Relaxed crystal structures

Zn2GaO2N (Cmc21), relaxed in B3LYP:
{"group": "Cmc2_1", "cell": {"a": 9.726, "b": 5.655, "c": 5.288}, "sites": [["Zn", "8b", 0.161, 0.1712, 0], ["Ga", "4a", 0, 0.3448, 0.4926], ["O", "8b", 0.1595, 0.1736, 0.6104], ["N", "4a", 0, 0.3445, 0.1327]]}

Zn16Ga8AsO16N7 (Pm), relaxed in B3LYP:
{"group": "Pm", "cell": {"a": 7.821, "b": 9.824, "c": 7.83, "beta": 93.53}, "sites": [["Zn", "2c", 0, 0.1592, 0], ["Zn", "2c", 0.0562, 0.1654, 0.4168], ["Zn", "2c", 0.2444, 0.3389, 0.7494], ["Zn", "2c", 0.3232, 0.3389, 0.1724], ["Zn", "2c", 0.4911, 0.1654, 0.5062], ["Zn", "2c", 0.6043, 0.1897, 0.9235], ["Zn", "2c", 0.7445, 0.3433, 0.2544], ["Zn", "2c", 0.8288, 0.344, 0.6701], ["Ga", "1a", 0.2095, 0, 0.7292], ["Ga", "1a", 0.3232, 0, 0.1992], ["Ga", "1a", 0.7344, 0, 0.2635], ["Ga", "1a", 0.8219, 0, 0.6645], ["Ga", "1b", 0.089, 0.5, 0.4169], ["Ga", "1b", 0.4906, 0.5, 0.5134], ["Ga", "1b", 0.5861, 0.5, 0.917], ["Ga", "1b", 0.9922, 0.5, 0.0138], ["As", "1a", 0.4336, 0, 0.9333], ["O", "2c", 0.0184, 0.3412, 0.8692], ["O", "2c", 0.1835, 0.1623, 0.2008], ["O", "2c", 0.2513, 0.1648, 0.6035], ["O", "2c", 0.4401, 0.3468, 0.9442], ["O", "2c", 0.5158, 0.342, 0.368], ["O", "2c", 0.6954, 0.1685, 0.6866], ["O", "2c", 0.7772, 0.1637, 0.1279], ["O", "2c", 0.9385, 0.3464, 0.4433], ["N", "1a", 0.5138, 0, 0.3637], ["N", "1a", 0.9131, 0, 0.4427], ["N", "1a", 0.9998, 0, 0.8424], ["N", "1b", 0.1711, 0.5, 0.1919], ["N", "1b", 0.2656, 0.5, 0.5975], ["N", "1b", 0.6701, 0.5, 0.6922], ["N", "1b", 0.7655, 0.5, 0.0954]]}

CdZn15Ga8O16N8 (P1), relaxed in B3LYP:
{"group": "P1", "cell": {"a": 7.78, "b": 9.768, "c": 7.772, "alpha": 89.88, "beta": 93.88, "gamma": 90.02}, "sites": [["Cd", "1a", 0.9159, 0.1642, 0.083], ["Zn", "1a", 0.836, 0.8389, 0.6645], ["Zn", "1a", 0.9146, 0.8371, 0.0846], ["Zn", "1a", 0.8341, 0.1608, 0.6581], ["Zn", "1a", 0.6653, 0.6608, 0.336], ["Zn", "1a", 0.582, 0.3414, 0.9114], ["Zn", "1a", 0.6619, 0.3421, 0.3384], ["Zn", "1a", 0.586, 0.6608, 0.9151], ["Zn", "1a", 0.4154, 0.1603, 0.5853], ["Zn", "1a", 0.3359, 0.8388, 0.164], ["Zn", "1a", 0.4148, 0.8357, 0.5845], ["Zn", "1a", 0.3425, 0.161, 0.1651], ["Zn", "1a", 0.1644, 0.6612, 0.8363], ["Zn", "1a", 0.0883, 0.3412, 0.4188], ["Zn", "1a", 0.1672, 0.3416, 0.8338], ["Zn", "1a", 0.0854, 0.6611, 0.4144], ["Ga", "1a", 0.076, -0.0026, 0.4218], ["Ga", "1a", 0.1719, -0.0012, 0.821], ["Ga", "1a", 0.8242, 0.5005, 0.67], ["Ga", "1a", 0.9186, 0.5036, 0.0756], ["Ga", "1a", 0.5706, -0.0019, 0.9146], ["Ga", "1a", 0.6675, -0.0038, 0.3248], ["Ga", "1a", 0.3238, 0.5007, 0.169], ["Ga", "1a", 0.419, 0.5017, 0.5737], ["O", "1a", 0.2167, 0.159, 0.3898], ["O", "1a", 0.6411, 0.8384, 0.4703], ["O", "1a", 0.2201, 0.8393, 0.392], ["O", "1a", 0.6407, 0.1588, 0.4635], ["O", "1a", 0.9689, 0.6595, 0.6426], ["O", "1a", 0.3915, 0.3415, 0.7145], ["O", "1a", 0.968, 0.3409, 0.6439], ["O", "1a", 0.3917, 0.6585, 0.7204], ["O", "1a", 0.7027, 0.1605, 0.875], ["O", "1a", 0.1426, 0.841, 0.9681], ["O", "1a", 0.7185, 0.8405, 0.8915], ["O", "1a", 0.1631, 0.1605, 0.9596], ["O", "1a", 0.4687, 0.6595, 0.1421], ["O", "1a", 0.8909, 0.3546, 0.2315], ["O", "1a", 0.4695, 0.3424, 0.1422], ["O", "1a", 0.8921, 0.6609, 0.2191], ["N", "1a", 0.8934, -0.0119, 0.2482], ["N", "1a", 0.9886, 0.0002, 0.6458], ["N", "1a", 0.6438, 0.5019, 0.4914], ["N", "1a", 0.7393, 0.5002, 0.8952], ["N", "1a", 0.3938, -0.0035, 0.7333], ["N", "1a", 0.4908, -0.0017, 0.1423], ["N", "1a", 0.1435, 0.5002, 0.9895], ["N", "1a", 0.24, 0.5016, 0.3942]]}

MgZn15Ga8O16N8 (P1), relaxed in B3LYP:
{"group": "P1", "cell": {"a": 7.741, "b": 9.727, "c": 7.741, "alpha": 89.99, "beta": 93.88, "gamma": 90}, "sites": [["Mg", "1a", 0.9158, 0.1667, 0.0809], ["Zn", "1a", 0.8358, 0.839, 0.6646], ["Zn", "1a", 0.9145, 0.8401, 0.0867], ["Zn", "1a", 0.835, 0.1606, 0.6637], ["Zn", "1a", 0.6645, 0.6613, 0.336], ["Zn", "1a", 0.5855, 0.3388, 0.9139], ["Zn", "1a", 0.6649, 0.339, 0.3356], ["Zn", "1a", 0.5858, 0.6611, 0.9145], ["Zn", "1a", 0.4138, 0.1607, 0.5844], ["Zn", "1a", 0.3357, 0.8391, 0.1647], ["Zn", "1a", 0.4144, 0.8392, 0.5859], ["Zn", "1a", 0.3359, 0.1607, 0.1641], ["Zn", "1a", 0.1645, 0.6612, 0.8359], ["Zn", "1a", 0.0852, 0.3392, 0.4145], ["Zn", "1a", 0.1655, 0.339, 0.8352], ["Zn", "1a", 0.086, 0.6613, 0.4147], ["Ga", "1a", 0.0723, -0.0005, 0.4179], ["Ga", "1a", 0.1693, 0.0002, 0.824], ["Ga", "1a", 0.8241, 0.5001, 0.6689], ["Ga", "1a", 0.9187, 0.5009, 0.0746], ["Ga", "1a", 0.5746, 0.0002, 0.919], ["Ga", "1a", 0.6699, -0.0006, 0.3237], ["Ga", "1a", 0.3242, 0.4999, 0.1688], ["Ga", "1a", 0.4189, 0.5001, 0.5739], ["O", "1a", 0.2174, 0.1596, 0.3911], ["O", "1a", 0.6417, 0.8403, 0.4689], ["O", "1a", 0.2186, 0.8405, 0.3923], ["O", "1a", 0.6418, 0.1595, 0.4683], ["O", "1a", 0.9686, 0.6595, 0.6422], ["O", "1a", 0.3923, 0.3402, 0.7182], ["O", "1a", 0.9683, 0.3403, 0.6422], ["O", "1a", 0.3921, 0.6594, 0.7185], ["O", "1a", 0.7208, 0.1593, 0.8944], ["O", "1a", 0.1423, 0.8405, 0.9684], ["O", "1a", 0.7185, 0.8403, 0.892], ["O", "1a", 0.1406, 0.1594, 0.9688], ["O", "1a", 0.4684, 0.6594, 0.1421], ["O", "1a", 0.8922, 0.3397, 0.2169], ["O", "1a", 0.4685, 0.3403, 0.1418], ["O", "1a", 0.8921, 0.6597, 0.2187], ["N", "1a", 0.8938, 0.0011, 0.2379], ["N", "1a", 0.9888, 0.0001, 0.6444], ["N", "1a", 0.6443, 0.4999, 0.4886], ["N", "1a", 0.7387, 0.4998, 0.8942], ["N", "1a", 0.3946, 0.0004, 0.7388], ["N", "1a", 0.4887, -0.0001, 0.1441], ["N", "1a", 0.144, 0.4998, 0.9886], ["N", "1a", 0.2386, 0.4999, 0.3941]]}

Zn15BeGa8O16N8 (P1), relaxed in B3LYP:
{"group": "P1", "cell": {"a": 7.683, "b": 9.663, "c": 7.691, "alpha": 90.13, "beta": 93.76, "gamma": 89.97}, "sites": [["Be", "1a", 0.9123, 0.1607, 0.0837], ["Zn", "1a", 0.8354, 0.8393, 0.6643], ["Zn", "1a", 0.9145, 0.8436, 0.0878], ["Zn", "1a", 0.8376, 0.1613, 0.6748], ["Zn", "1a", 0.6642, 0.6616, 0.3356], ["Zn", "1a", 0.5907, 0.3348, 0.9192], ["Zn", "1a", 0.669, 0.3341, 0.3318], ["Zn", "1a", 0.5857, 0.661, 0.9139], ["Zn", "1a", 0.4142, 0.1618, 0.5872], ["Zn", "1a", 0.336, 0.8392, 0.1658], ["Zn", "1a", 0.4137, 0.8436, 0.5874], ["Zn", "1a", 0.3254, 0.1608, 0.1635], ["Zn", "1a", 0.1646, 0.6607, 0.8354], ["Zn", "1a", 0.0815, 0.3356, 0.4081], ["Zn", "1a", 0.1608, 0.3348, 0.8388], ["Zn", "1a", 0.0859, 0.6613, 0.4142], ["Ga", "1a", 0.07, 0.0046, 0.4136], ["Ga", "1a", 0.1641, 0.002, 0.829], ["Ga", "1a", 0.8238, 0.4991, 0.6672], ["Ga", "1a", 0.919, 0.4942, 0.0723], ["Ga", "1a", 0.5793, 0.0028, 0.9255], ["Ga", "1a", 0.6719, 0.006, 0.3223], ["Ga", "1a", 0.3246, 0.4989, 0.1689], ["Ga", "1a", 0.4183, 0.4976, 0.5743], ["O", "1a", 0.2212, 0.1605, 0.3958], ["O", "1a", 0.6437, 0.8437, 0.4658], ["O", "1a", 0.2155, 0.8426, 0.3923], ["O", "1a", 0.6449, 0.1606, 0.4759], ["O", "1a", 0.9677, 0.6595, 0.6419], ["O", "1a", 0.393, 0.3393, 0.7243], ["O", "1a", 0.9692, 0.3394, 0.6404], ["O", "1a", 0.3929, 0.6608, 0.7158], ["O", "1a", 0.7417, 0.1575, 0.9182], ["O", "1a", 0.1418, 0.8398, 0.9694], ["O", "1a", 0.7184, 0.8406, 0.8931], ["O", "1a", 0.1116, 0.1576, 0.9822], ["O", "1a", 0.4681, 0.6595, 0.1422], ["O", "1a", 0.8944, 0.319, 0.2001], ["O", "1a", 0.4671, 0.3374, 0.1424], ["O", "1a", 0.8922, 0.6578, 0.2168], ["N", "1a", 0.8955, 0.0186, 0.2242], ["N", "1a", 0.9888, 0.0003, 0.6424], ["N", "1a", 0.6447, 0.4972, 0.4848], ["N", "1a", 0.7377, 0.4986, 0.8932], ["N", "1a", 0.3946, 0.0047, 0.747], ["N", "1a", 0.4858, 0.0026, 0.1473], ["N", "1a", 0.1451, 0.4989, 0.9879], ["N", "1a", 0.2363, 0.4977, 0.3942]]}

HgZn15Ga8O16N8 (P1), relaxed in B3LYP:
{"group": "P1", "cell": {"a": 7.787, "b": 9.781, "c": 7.783, "alpha": 89.96, "beta": 93.84, "gamma": 90.02}, "sites": [["Hg", "1a", 0.914, 0.1562, 0.0883], ["Zn", "1a", 0.8361, 0.8387, 0.6645], ["Zn", "1a", 0.9147, 0.8345, 0.0829], ["Zn", "1a", 0.8349, 0.1611, 0.6577], ["Zn", "1a", 0.6655, 0.66, 0.3358], ["Zn", "1a", 0.5818, 0.342, 0.9112], ["Zn", "1a", 0.6617, 0.3422, 0.3381], ["Zn", "1a", 0.586, 0.6606, 0.915], ["Zn", "1a", 0.4168, 0.1604, 0.5874], ["Zn", "1a", 0.3362, 0.8384, 0.1637], ["Zn", "1a", 0.4149, 0.8343, 0.5848], ["Zn", "1a", 0.3432, 0.1613, 0.1653], ["Zn", "1a", 0.1645, 0.661, 0.8359], ["Zn", "1a", 0.0891, 0.3411, 0.4188], ["Zn", "1a", 0.1667, 0.3422, 0.8335], ["Zn", "1a", 0.0851, 0.6603, 0.414], ["Ga", "1a", 0.0794, -0.0032, 0.4248], ["Ga", "1a", 0.172, -0.0013, 0.8212], ["Ga", "1a", 0.8241, 0.5003, 0.6697], ["Ga", "1a", 0.9188, 0.5031, 0.075], ["Ga", "1a", 0.5696, -0.0023, 0.9136], ["Ga", "1a", 0.665, -0.0046, 0.3263], ["Ga", "1a", 0.3238, 0.5007, 0.1687], ["Ga", "1a", 0.419, 0.5015, 0.5735], ["O", "1a", 0.2178, 0.1581, 0.3909], ["O", "1a", 0.6409, 0.8377, 0.4706], ["O", "1a", 0.2208, 0.8386, 0.392], ["O", "1a", 0.6409, 0.1585, 0.4626], ["O", "1a", 0.9689, 0.6594, 0.6424], ["O", "1a", 0.3912, 0.342, 0.7138], ["O", "1a", 0.9681, 0.341, 0.6436], ["O", "1a", 0.3917, 0.6581, 0.7207], ["O", "1a", 0.6966, 0.1612, 0.8682], ["O", "1a", 0.1426, 0.8411, 0.9682], ["O", "1a", 0.7185, 0.8405, 0.8915], ["O", "1a", 0.1689, 0.1616, 0.9569], ["O", "1a", 0.4689, 0.6594, 0.1421], ["O", "1a", 0.891, 0.3583, 0.2344], ["O", "1a", 0.4697, 0.3427, 0.1423], ["O", "1a", 0.8921, 0.6607, 0.2189], ["N", "1a", 0.8933, -0.0186, 0.2538], ["N", "1a", 0.9886, 0, 0.6465], ["N", "1a", 0.6438, 0.5019, 0.4916], ["N", "1a", 0.7395, 0.5004, 0.8949], ["N", "1a", 0.3933, -0.0048, 0.7324], ["N", "1a", 0.4911, -0.002, 0.142], ["N", "1a", 0.1438, 0.5007, 0.9893], ["N", "1a", 0.2405, 0.5016, 0.394]]}

Zn16Ga8PO16N7 (Pm), relaxed in B3LYP:
{"group": "Pm", "cell": {"a": 7.808, "b": 9.805, "c": 7.817, "beta": 93.57}, "sites": [["Zn", "2c", 0, 0.1595, 0], ["Zn", "2c", 0.06, 0.1645, 0.4178], ["Zn", "2c", 0.2456, 0.339, 0.7496], ["Zn", "2c", 0.3243, 0.339, 0.1722], ["Zn", "2c", 0.4927, 0.1647, 0.5053], ["Zn", "2c", 0.5995, 0.1843, 0.9231], ["Zn", "2c", 0.7457, 0.3426, 0.2536], ["Zn", "2c", 0.829, 0.3431, 0.6705], ["Ga", "1a", 0.2161, 0, 0.735], ["Ga", "1a", 0.326, 0, 0.1943], ["Ga", "1a", 0.7362, 0, 0.2631], ["Ga", "1a", 0.8252, 0, 0.6648], ["Ga", "1b", 0.0895, 0.5, 0.417], ["Ga", "1b", 0.4917, 0.5, 0.5132], ["Ga", "1b", 0.5873, 0.5, 0.917], ["Ga", "1b", 0.993, 0.5, 0.0136], ["P", "1a", 0.4328, 0, 0.9355], ["O", "2c", 0.0194, 0.3411, 0.869], ["O", "2c", 0.1856, 0.1619, 0.1999], ["O", "2c", 0.2548, 0.1639, 0.6057], ["O", "2c", 0.4414, 0.3459, 0.9441], ["O", "2c", 0.5171, 0.3417, 0.3679], ["O", "2c", 0.6956, 0.167, 0.6879], ["O", "2c", 0.7765, 0.163, 0.1261], ["O", "2c", 0.9399, 0.3454, 0.4435], ["N", "1a", 0.0033, 0, 0.843], ["N", "1a", 0.515, 0, 0.3611], ["N", "1a", 0.9151, 0, 0.4424], ["N", "1b", 0.1721, 0.5, 0.1919], ["N", "1b", 0.2667, 0.5, 0.5974], ["N", "1b", 0.6713, 0.5, 0.6921], ["N", "1b", 0.7667, 0.5, 0.0957]]}

Zn16Ga7BO16N8 (Pm), relaxed in B3LYP:
{"group": "Pm", "cell": {"a": 7.665, "b": 9.64, "c": 7.67, "beta": 93.93}, "sites": [["Zn", "2c", 0, 0.1625, 0], ["Zn", "2c", 0.0778, 0.1659, 0.4222], ["Zn", "2c", 0.2598, 0.3449, 0.7588], ["Zn", "2c", 0.3316, 0.3473, 0.1661], ["Zn", "2c", 0.4983, 0.1623, 0.4979], ["Zn", "2c", 0.5786, 0.1682, 0.9197], ["Zn", "2c", 0.7429, 0.3431, 0.2431], ["Zn", "2c", 0.8223, 0.3428, 0.6787], ["Ga", "1a", 0.2379, 0, 0.7524], ["Ga", "1a", 0.3324, 0, 0.1577], ["Ga", "1a", 0.7379, 0, 0.2526], ["Ga", "1a", 0.8322, 0, 0.6582], ["Ga", "1b", 0.0832, 0.5, 0.4156], ["Ga", "1b", 0.4945, 0.5, 0.5174], ["Ga", "1b", 0.9721, 0.5, 0.005], ["B", "1b", 0.5819, 0.5, 0.9076], ["O", "2c", 0.0573, 0.3433, 0.5662], ["O", "2c", 0.1274, 0.3448, 0.9776], ["O", "2c", 0.3065, 0.164, 0.2982], ["O", "2c", 0.382, 0.1612, 0.7268], ["O", "2c", 0.5581, 0.3669, 0.0293], ["O", "2c", 0.6343, 0.34, 0.4755], ["O", "2c", 0.8061, 0.16, 0.8037], ["O", "2c", 0.8791, 0.1628, 0.2265], ["N", "1a", 0.0583, 0, 0.5696], ["N", "1a", 0.151, 0, 0.9781], ["N", "1a", 0.5583, 0, 0.0689], ["N", "1a", 0.6504, 0, 0.478], ["N", "1b", 0.3122, 0.5, 0.3355], ["N", "1b", 0.4326, 0.5, 0.7557], ["N", "1b", 0.7716, 0.5, 0.8386], ["N", "1b", 0.9035, 0.5, 0.2359]]}
